Relaxed structures: amorphous Ge34Te35Se31

A learned potential made each cell by melting and quenching, and DFT then relaxed it at 0 K.

A cell of the glass, with its volume free (34 Ge, 31 Se and 35 Te atoms), relaxed in r2SCAN+rVV10:
100
Lattice="14.6672 0 0 0 14.6672 0 0 0 14.6672" pbc="T T T"
Se 7.327 4.66 0.002
Ge 7.782 10.353 0.006
Te 4.849 1.272 0.259
Te 4.595 6.986 0.538
Te 0.573 6.561 0.605
Se 12.611 1.971 0.665
Ge 4.275 9.553 0.796
Se 8.206 8.232 0.936
Te 1.054 14.309 0.945
Se 2.045 10.289 1.017
Te 12.47 10.883 1.009
Se 8.563 12.153 1.356
Ge 12.865 5.62 1.848
Te 8.915 1.424 2.105
Se 4.698 2.923 2.209
Ge 14.195 1.182 2.275
Te 5.514 10.616 2.841
Ge 6.994 8.475 2.986
Te 2.872 13.978 3.049
Se 12.407 7.688 3.144
Te 5.385 6.44 3.167
Te 1.772 6.837 3.233
Se 9.122 5.244 3.286
Se 0.748 2.885 3.41
Ge 2.932 1.897 3.454
Se 13.016 14.457 3.807
Ge 9.774 3.005 3.924
Te 0.034 10.471 4.204
Ge 14.361 7.861 4.427
Te 12.27 3.673 4.593
Te 5.925 14.401 4.653
Se 8.537 8.773 4.752
Te 11.697 11.642 4.907
Ge 8.803 6.459 5.29
Te 9.464 13.326 5.354
Ge 12.698 1.319 5.623
Se 3.529 2.729 5.627
Ge 6.955 12.151 5.757
Te 3.036 7.134 5.986
Se 8.826 2.436 6.068
Te 6.509 5.635 6.197
Te 4.451 9.478 6.549
Ge 4.69 0.871 6.574
Se 13.896 7.122 6.643
Ge 10.46 0.778 6.662
Se 11.599 9.876 6.704
Te 1.051 10.931 6.703
Ge 14.369 3.937 6.806
Se 10.509 6.267 6.898
Se 14.492 1.415 7.099
Ge 6.089 7.797 7.612
Se 3.011 14.387 7.831
Ge 1.266 7.256 7.955
Ge 13.406 10.754 7.985
Se 13.25 13.161 8.061
Te 6.543 12.312 8.412
Te 6.059 2.05 8.468
Se 12.647 4.418 8.555
Se 7.932 8.89 8.557
Te 1.769 4.626 8.677
Ge 9.354 6.995 8.868
Te 10.44 1.09 9.253
Se 4.54 6.966 9.29
Ge 3.982 12.669 9.432
Ge 1.506 9.448 9.47
Te 8.105 4.825 9.742
Se 10.103 11.763 9.773
Ge 11.673 13.505 9.796
Ge 3.703 1.49 9.873
Se 13.731 9.38 9.86
Ge 7.12 14.559 10.034
Ge 14.307 4.357 10.195
Te 0.874 12.899 10.297
Se 10.796 7.569 10.552
Ge 5.996 5.897 10.856
Ge 4.974 9.247 11.053
Se 4.876 14.345 11.239
Te 14.422 2.058 11.475
Ge 8.664 12.611 11.563
Se 10.931 3.912 11.674
Se 14.11 6.239 11.655
Te 4.438 4.03 11.807
Ge 9.477 5.932 12.039
Te 2.43 8.313 11.969
Te 13.09 13.373 11.979
Se 6.52 7.708 12.258
Se 7.93 1.83 12.491
Te 2.249 12.551 12.668
Se 9.48 10.409 12.938
Ge 12.531 5.019 12.984
Te 10.41 14.215 13.065
Ge 1.298 10.255 13.392
Ge 6.178 3.002 13.51
Te 5.455 10.945 13.513
Te 13.449 9.382 13.639
Ge 13.978 3.208 13.794
Ge 9.301 3.062 14.404
Te 1.617 4.119 14.522
Te 11.197 6.606 14.531
Ge 10.427 12.035 14.502

A cell of the glass, with its volume free (34 Ge, 31 Se and 35 Te atoms), relaxed in r2SCAN+rVV10:
100
Lattice="14.7229 0 0 0 14.7229 0 0 0 14.7229" pbc="T T T"
Se 9.049 13 0.317
Ge 8.709 4.606 0.59
Ge 2.34 1.695 0.661
Te 12.456 7.075 0.835
Te 8.07 2.072 0.968
Te 14.64 3.151 1.006
Ge 5.959 7.657 1.174
Ge 3.077 12.15 1.408
Te 3.16 7.397 1.507
Te 5.366 10.875 1.567
Te 4.079 3.173 1.934
Te 14.671 14.396 1.902
Se 1.335 10.596 2.018
Te 9.425 9.622 2.093
Ge 2.145 4.85 2.495
Ge 10.549 7.318 2.565
Te 11.066 14.593 2.694
Se 9.106 5.428 2.812
Ge 14.555 12.097 3.09
Te 2.993 14.197 3.139
Se 0.066 7.676 3.38
Se 12.509 10.824 3.367
Te 5.729 14.529 3.493
Te 9.057 12.928 3.637
Te 6.504 7.513 3.852
Se 12.244 3.426 4.027
Ge 5.309 9.812 3.971
Ge 2.403 7.676 4.057
Ge 10.642 1.775 4.449
Ge 13.814 0.498 4.542
Se 8.318 2.275 4.583
Se 11.199 7.376 4.93
Te 2.867 5.397 5.126
Ge 13.584 7.5 5.402
Te 3.085 9.852 5.351
Se 6.924 10.934 5.376
Te 1.328 1.786 5.505
Se 14.676 12.784 5.503
Ge 5.998 13.108 5.628
Ge 12.89 11.131 5.676
Ge 11.425 4.859 5.99
Ge 9.921 13.242 6.053
Te 6.088 4.802 6.404
Te 11.402 0.543 6.64
Ge 7.611 1.566 6.751
Se 13.702 5.613 6.758
Se 13.916 9.348 6.881
Se 4.005 13.553 6.855
Te 5.109 2.266 7.005
Se 10.938 11.325 7.047
Se 7.753 13.85 7.256
Ge 0.61 2.221 7.95
Te 4.845 7.559 7.89
Se 9.247 6.253 8.379
Se 8.899 2.453 8.522
Ge 7.656 4.51 8.483
Se 13.083 2.848 8.587
Te 2.275 4.14 8.614
Ge 4.486 12.7 9.035
Se 6.278 11.163 9.086
Se 0.682 0.222 9.301
Ge 4.442 9.669 9.376
Se 2.66 11.218 9.516
Te 1.013 7.86 9.63
Se 11.519 14.088 9.717
Ge 13.263 0.944 10.037
Ge 5.913 6.979 10.268
Se 13.968 11.28 10.274
Te 4.776 0.049 10.523
Te 5.966 4.416 10.508
Ge 9.588 6.374 10.781
Ge 1.798 4.018 11.183
Se 7.838 7.988 11.228
Te 11.943 7.617 11.335
Te 9.863 11.054 11.334
Ge 12.124 12.359 11.276
Ge 14.21 9.157 11.511
Se 4.601 8.572 11.644
Te 9.458 3.854 11.685
Se 14.309 4.668 11.815
Ge 2.345 7.55 11.772
Te 8.56 0.397 11.937
Se 12.748 1.36 12.332
Te 2.18 1.767 12.533
Se 3.209 5.447 12.485
Se 6.26 11.615 12.805
Ge 8.391 12.698 12.804
Ge 4.77 13.476 12.827
Ge 14.535 2.733 13.194
Ge 6.683 1.98 13.326
Se 1.153 8.805 13.334
Te 2.512 12.43 13.57
Te 12.809 13.162 13.636
Ge 11.16 8.665 13.692
Te 10.899 4.726 13.849
Ge 10.096 0.482 14.446
Te 8.51 8.645 14.447
Se 5.262 0.294 14.517
Te 6.379 5.368 14.484
Te 12.957 10.496 14.493

A cell of the glass, with its volume free (34 Ge, 31 Se and 35 Te atoms), relaxed in r2SCAN+rVV10:
100
Lattice="14.6277 0 0 0 14.6277 0 0 0 14.6277" pbc="T T T"
Te 4.287 3.851 0.24
Ge 0.271 4.745 0.218
Te 8.617 5.002 0.167
Te 14.359 7.888 0.502
Se 2.718 13.596 0.615
Ge 12.074 6.684 0.902
Te 3.97 7.735 0.928
Te 12.337 4.121 1.089
Te 5.611 11.018 1.137
Te 10.372 0.154 1.533
Ge 1.741 0.96 1.538
Te 12.896 10.758 1.466
Se 6.269 0.231 1.761
Ge 3.553 5.426 2.128
Ge 4.508 13.156 2.086
Se 8.871 11.43 2.401
Se 8.27 2.845 2.604
Ge 11.107 12.36 2.558
Se 1.211 5.045 2.674
Ge 8.229 13.716 2.676
Ge 0.955 7.656 2.867
Se 11.039 7.659 2.931
Te 14.4 0.353 3.126
Se 3.238 1.965 3.066
Se 0.249 11.094 3.201
Se 7.375 7.893 3.771
Ge 13.583 3.184 3.854
Ge 6.582 1.581 4.133
Se 4.735 5.076 4.147
Ge 13.351 7.672 4.197
Se 3.935 12.908 4.335
Ge 9.682 3.462 4.364
Te 3.597 9.193 4.491
Ge 5.632 11.051 4.488
Ge 10.661 5.781 4.554
Ge 5.291 7.295 4.809
Ge 1.919 0.756 4.911
Se 11.497 2.106 4.905
Se 11.611 12.701 4.875
Se 8.083 14.323 4.913
Ge 13.532 11.284 5.124
Se 12.917 5.519 5.301
Se 7.953 3.606 6.026
Se 12.972 9.161 6.048
Se 0.416 2.523 6.093
Se 1.801 6.227 6.141
Ge 8.027 8.054 6.055
Se 10.045 6.936 6.548
Se 4.215 3.038 6.697
Se 0.143 12.586 6.736
Te 8.549 10.513 6.751
Ge 2.062 3.985 6.957
Se 6.106 7.073 7.056
Te 5.942 11.248 7.217
Ge 12.632 13.642 7.67
Te 3.353 13.793 8.036
Ge 8.784 2.799 8.085
Te 5.973 14.55 8.102
Te 9.607 0.327 8.222
Se 1.354 10.545 8.161
Ge 1.1 6.712 8.406
Ge 5.081 2.273 8.835
Ge 13.468 4.129 9.013
Te 13.257 6.915 8.977
Te 2.894 8.511 9.143
Se 10.645 3.843 9.184
Te 13.735 0.853 9.318
Se 1.636 4.496 9.28
Se 7.045 3.455 9.576
Te 12.286 11.762 9.68
Ge 11.301 1.554 9.862
Te 10.631 9.009 10.02
Te 8.576 10.834 10.213
Ge 0.114 11.14 10.181
Te 8.916 6.693 10.458
Ge 3.512 13.135 10.577
Te 4.834 10.839 10.7
Te 3.45 2.33 10.901
Ge 6.65 8.22 11.096
Te 5.665 5.781 11.635
Te 1.155 13.069 11.6
Ge 2.02 8.46 11.686
Se 14.433 9.305 11.667
Te 12.959 4.319 11.771
Te 8.889 14.34 11.938
Te 4.868 0.252 11.97
Ge 11.507 2.214 12.284
Se 1.785 6.204 12.408
Ge 8.569 10.768 12.847
Ge 9.139 6.826 13.097
Te 3.664 9.968 13.097
Te 9.005 2.546 13.204
Ge 3.96 6.054 13.522
Se 11.308 7.689 13.498
Se 7.506 8.667 13.55
Te 12.964 0.42 13.571
Te 11.079 11.12 13.586
Ge 10.713 13.7 13.657
Te 7.06 12.687 13.77
Te 1.038 2.191 13.994

A cell of the glass, with its volume free (34 Ge, 31 Se and 35 Te atoms), relaxed in r2SCAN+rVV10:
100
Lattice="14.7807 0 0 0 14.7807 0 0 0 14.7807" pbc="T T T"
Se 4.267 7.545 0.007
Te 6.146 10.895 0.02
Te 3.367 11.163 0.078
Ge 13.819 14.755 0.13
Ge 5.834 5.77 0.229
Ge 1.707 2.588 0.444
Se 14.069 2.289 0.467
Te 8.076 7.083 0.674
Se 1.052 13.729 0.872
Ge 2.197 6.724 0.997
Se 13.128 5.881 1.146
Se 5.354 3.914 1.726
Te 0.897 9.109 1.684
Ge 12.911 11.375 1.658
Te 11.853 13.92 1.768
Te 11.211 9.442 1.944
Te 4.808 13.476 2.088
Ge 13.388 7.979 2.297
Te 10.562 2.831 2.569
Se 8.212 11.278 2.745
Te 2.434 2.274 2.903
Ge 1.024 0.098 3.008
Ge 12.141 4.845 3.048
Se 4.651 9.665 3.13
Te 6.641 0.387 3.304
Te 2.764 5.887 3.524
Te 14.639 11.106 3.499
Ge 13.378 0.041 3.779
Ge 6.764 10.007 4.177
Ge 7.888 13.11 4.237
Se 13.838 3.869 4.402
Ge 12.248 2.12 4.466
Te 11.069 6.679 4.57
Ge 3.753 8.025 4.616
Se 2.391 13.69 4.574
Se 13.437 7.571 4.66
Te 7.617 7.634 4.762
Se 9.988 13.755 5.047
Ge 9.147 1.316 5.61
Se 2.27 9.557 5.75
Te 13.142 13.269 5.826
Te 8.461 4.419 5.979
Te 4.493 3.05 6.102
Te 6.593 11.769 6.139
Ge 0.832 13.861 6.365
Te 5.501 7.409 6.466
Te 10.73 10.034 6.502
Se 11.316 1.944 6.612
Se 1.987 5.984 7.154
Te 0.638 1.488 7.333
Ge 6.756 2.973 7.364
Ge 9.217 12.032 7.513
Se 7.789 0.851 7.73
Ge 1.768 8.319 7.687
Ge 3.146 1.752 7.906
Se 1.099 12.169 7.97
Se 4.331 14.468 7.975
Se 12.098 6.528 8.223
Se 14.342 9.067 8.202
Ge 8.707 5.246 8.465
Ge 10.603 8.597 8.667
Se 8.393 7.547 8.869
Te 4.736 10.799 9.109
Ge 3.045 12.846 9.176
Se 6.768 4.228 9.406
Ge 2.586 5.479 9.406
Se 12.607 3.098 9.459
Ge 10.985 4.805 9.531
Ge 3.07 8.878 9.734
Se 8.565 10.803 9.684
Ge 13.846 7.37 9.759
Te 10.821 14.166 9.865
Te 3.285 3.076 10.161
Se 4.331 6.905 10.197
Te 12.516 11.543 10.24
Te 9.218 1.808 10.402
Se 0.61 5.894 10.751
Ge 10.725 9.576 11.002
Se 6.805 13.558 10.998
Ge 8.989 12.727 11.059
Te 2.236 13.474 11.511
Ge 6.768 1.166 11.572
Se 1.78 9.56 11.562
Se 12.765 8.013 11.749
Ge 13.016 3.407 11.91
Te 11.224 5.572 12.106
Ge 3.584 11.187 12.133
Te 6.243 9.763 12.267
Ge 12.222 12.345 12.694
Se 12.998 14.622 12.698
Te 10.454 2.743 12.78
Te 8.149 7.645 12.792
Se 6.134 4.464 13.006
Se 9.862 12.188 13.252
Te 3.429 1.235 13.686
Te 2.106 4.759 13.994
Te 13.909 10.915 14.035
Ge 5.244 13.637 14.194
Te 7.402 0.831 14.253
Ge 5.534 2.677 14.472

A cell of the glass, with its volume free (34 Ge, 31 Se and 35 Te atoms), relaxed in r2SCAN+rVV10:
100
Lattice="14.6461 0 0 0 14.6461 0 0 0 14.6461" pbc="T T T"
Ge 3.59 7.348 0.219
Ge 2.282 10.297 0.172
Ge 14.151 3.163 0.356
Te 11.364 12.402 0.455
Se 4.076 14.172 0.473
Se 4.638 9.397 0.622
Ge 3.032 1.7 0.672
Ge 7.607 0.665 1.269
Se 13.166 8.823 1.588
Ge 9.801 10.748 1.644
Se 9.975 0.611 1.674
Te 6.43 13.028 1.821
Se 3.936 5.847 2.025
Te 7.354 8.271 2.221
Te 6.815 2.824 2.517
Te 9.751 6.735 2.59
Ge 2.37 9.535 2.702
Te 13.49 1.821 2.8
Ge 11.05 8.972 2.801
Se 1.296 13.615 2.806
Se 2.812 2.44 2.974
Se 12.582 5.799 3.015
Ge 2.679 7.152 3.626
Te 8.421 11.971 3.567
Ge 10.009 14.155 3.806
Se 4.034 10.923 3.938
Ge 4.96 2.003 4.14
Ge 12.576 3.855 4.241
Se 1.228 5.284 4.16
Se 12.152 13.161 4.189
Ge 1.041 0.944 4.267
Te 9.963 3.54 4.527
Ge 2.108 12.169 4.498
Se 6.289 5.537 4.632
Te 0.413 10.167 4.604
Te 5.212 14.181 4.876
Se 11.487 9.421 5.102
Te 9.411 1.074 5.803
Se 3.505 7.541 5.88
Te 4.903 3.76 6.071
Te 7.373 9.033 6.271
Ge 0.482 5.438 6.39
Ge 7.757 6.264 6.398
Se 13.526 3.686 6.47
Ge 11.781 12.938 6.544
Ge 1.573 8.739 6.562
Se 1.783 12.974 6.693
Ge 10.231 5.441 6.798
Se 14.151 7.535 6.847
Ge 9.892 9.927 6.887
Te 9.253 12.679 7.093
Ge 3.836 14.109 7.069
Se 12.888 0.06 7.718
Te 12.941 10.916 7.741
Te 2.954 1.786 7.837
Te 2.26 5.249 8.375
Se 6.366 6.207 8.436
Te 9.228 3.662 8.595
Te 2.481 9.856 8.73
Ge 7.525 8.208 8.824
Te 5.215 12.835 8.877
Te 10.147 7.677 9.082
Te 6.718 0.457 9.252
Ge 13.199 12.991 9.344
Ge 4.55 1.736 9.95
Se 13.318 5.867 9.96
Ge 0.569 4.452 10.198
Te 14.542 1.975 10.255
Se 0.743 13.223 10.262
Te 10.477 0.98 10.501
Ge 9.657 5.447 10.453
Te 14.281 9.194 10.546
Se 4.965 3.991 10.551
Ge 2.311 8.072 10.831
Te 6.693 9.461 10.886
Te 8.969 11.234 10.963
Te 11.496 13.22 11.386
Ge 11.827 4.858 11.522
Ge 12.36 2.429 11.636
Se 3.43 0.653 11.735
Ge 0.729 11.303 11.651
Te 3.141 10.478 11.948
Te 12.015 9.2 12.195
Se 1.347 4.916 12.432
Te 8.012 5.718 12.441
Ge 3.678 4.452 12.518
Se 5.827 12.327 12.487
Se 4.69 6.605 12.872
Ge 5.259 14.511 13.058
Te 7.593 1.072 13.286
Ge 8.158 12.45 13.272
Se 14.496 11.945 13.764
Se 12.431 1.663 13.875
Te 9.632 4.008 13.924
Te 11.819 5.692 13.984
Se 0.972 1.199 14.412
Se 4.543 3.33 14.425
Ge 12.798 10.356 14.398
Se 1.338 7.962 14.487
Te 8.278 9.615 14.535

A cell of the glass, with its volume free (34 Ge, 31 Se and 35 Te atoms), relaxed in r2SCAN+rVV10:
100
Lattice="14.742 0 0 0 14.742 0 0 0 14.742" pbc="T T T"
Se 13.599 12.709 0.157
Te 7.262 2.301 0.335
Te 5.867 13.2 0.427
Se 12.491 6.751 0.539
Se 10.975 3.178 0.61
Te 14.371 1.991 0.766
Ge 8.536 12.324 0.762
Se 2.529 3.996 1.123
Se 5.933 5.745 1.196
Te 1.652 0.247 1.347
Ge 1.365 6.26 1.75
Te 5.054 9.62 1.715
Se 10.966 14.676 1.667
Te 5.391 1.346 2.127
Ge 12.501 12.923 2.245
Se 11.448 10.836 2.529
Ge 11.657 6.383 2.733
Se 1.591 10.944 2.674
Ge 10.793 4.102 2.819
Ge 5.146 7.308 2.824
Se 9.83 7.869 3.088
Ge 4.106 4.081 3.229
Se 7.791 11.049 3.327
Se 8.513 4.249 3.552
Se 3.036 6.631 3.683
Ge 3.759 10.709 3.662
Se 4.466 13.005 3.705
Te 7.823 0.295 3.87
Te 13.859 13.927 4.225
Se 12.061 2.789 4.299
Se 13.441 6.615 4.255
Ge 9.966 11.534 4.275
Ge 8.606 6.466 4.553
Ge 0.569 11.822 4.62
Se 2.53 2.622 4.678
Ge 6.644 12.7 4.687
Se 6.448 7.424 4.863
Te 10.11 13.887 5.326
Ge 13.429 4.456 5.38
Se 14.363 10.015 5.853
Te 6.122 3.995 6.005
Te 3.804 9.724 6.057
Ge 7.236 1.657 6.207
Te 10.74 10.066 6.231
Ge 0.719 3.432 6.449
Te 2.344 12.605 6.493
Ge 4.023 2.575 6.615
Se 1.699 5.73 6.594
Se 9.667 5.863 6.638
Se 1.305 0.275 6.71
Te 5.253 0.318 7.204
Ge 7.109 12.833 7.171
Te 9.478 1.898 7.573
Se 12.716 4.717 7.663
Ge 8.85 11.083 7.659
Ge 0.356 11.238 7.781
Ge 14.245 6.701 8.027
Te 5.094 11.419 8.278
Se 13.509 12.866 8.366
Ge 9.662 7.374 8.565
Ge 2.462 5.393 8.837
Te 7.661 9.046 8.825
Te 4.598 6.886 8.932
Ge 0.352 14.59 8.878
Te 3.07 2.899 9.039
Te 12.003 8.515 9.088
Te 1.296 9.426 9.325
Se 13.893 1.834 9.385
Te 10.23 12.477 9.465
Te 8.848 0.184 9.622
Se 0.63 5.907 10.18
Se 2.156 13.895 10.18
Se 7.585 4.439 10.499
Ge 9.4 5.98 10.621
Te 5.567 12.724 10.936
Ge 5.732 5.863 11.051
Te 5.655 0.759 11.284
Ge 8.153 11.637 11.543
Te 11.606 4.958 11.606
Se 13.162 11.291 11.597
Ge 12.23 9.092 11.696
Ge 0.51 10.118 11.773
Te 14.372 2.078 11.903
Te 11.888 0.814 12.337
Te 4.242 4.138 12.352
Se 6.3 7.808 12.352
Ge 8.635 7.363 12.513
Ge 1.101 13.665 12.475
Te 14.287 7.91 12.812
Te 9.212 13.748 12.984
Te 10.029 9.513 13.065
Te 2.349 11.263 13.095
Ge 6.969 0.248 13.505
Te 3.023 0.432 13.708
Se 6.92 11.077 14.006
Ge 10.985 5.252 14.144
Se 8.75 5.927 14.399
Te 2.543 7.619 14.374
Ge 3.93 5.483 14.576
Ge 12.672 0.153 14.711
